Relaxed crystal structures

Ag2MgCl4 (Cmmm), relaxed in r2SCAN:
{"group": "Cmmm", "cell": {"a": 8.063, "b": 10.978, "c": 3.725}, "sites": [["Ag", "4e", 0.25, 0.25, 0], ["Mg", "2c", 0.5, 0, 0.5], ["Cl", "4g", 0.2864, 0, 0], ["Cl", "4j", 0, 0.2704, 0.5]]}

AgMgF5 (P-1), relaxed in r2SCAN:
{"group": "P-1", "cell": {"a": 5.361, "b": 4.999, "c": 3.793, "alpha": 72.09, "beta": 76.97, "gamma": 93.32}, "sites": [["Mg", "1a", 0, 0, 0], ["Ag", "1e", 0.5, 0.5, 0], ["F", "1b", 0, 0, 0.5], ["F", "2i", 0.3487, 0.2527, 0.7742], ["F", "2i", 0.8171, 0.3487, 0.9]]}

AgMg2F7 (P-1), relaxed in r2SCAN:
{"group": "P-1", "cell": {"a": 6.488, "b": 6.434, "c": 3.846, "alpha": 80.61, "beta": 72.43, "gamma": 93.5}, "sites": [["Mg", "2i", 0.1988, 0.0022, 0.1431], ["Ag", "1c", 0, 0.5, 0], ["F", "1d", 0.5, 0, 0], ["F", "2i", 0.868, 0.0186, 0.3173], ["F", "2i", 0.2277, 0.3225, 0.0011], ["F", "2i", 0.874, 0.3226, 0.7362]]}

AgMgZnF7 (P1), relaxed in r2SCAN:
{"group": "P1", "cell": {"a": 6.557, "b": 6.455, "c": 3.878, "alpha": 80.54, "beta": 72.39, "gamma": 93.63}, "sites": [["Mg", "1a", 0.1988, 0.0022, 0.1431], ["Zn", "1a", 0.7989, 0.9961, 0.8588], ["Ag", "1a", 0.0054, 0.4998, 0.0016], ["F", "1a", 0.4992, 0.0004, -0.0009], ["F", "1a", 0.8743, 0.0197, 0.3152], ["F", "1a", 0.1387, 0.9815, 0.6794], ["F", "1a", 0.2305, 0.3216, 0.0025], ["F", "1a", 0.7787, 0.6757, 1.0032], ["F", "1a", 0.8801, 0.3239, 0.7394], ["F", "1a", 0.1295, 0.6784, 0.2637]]}
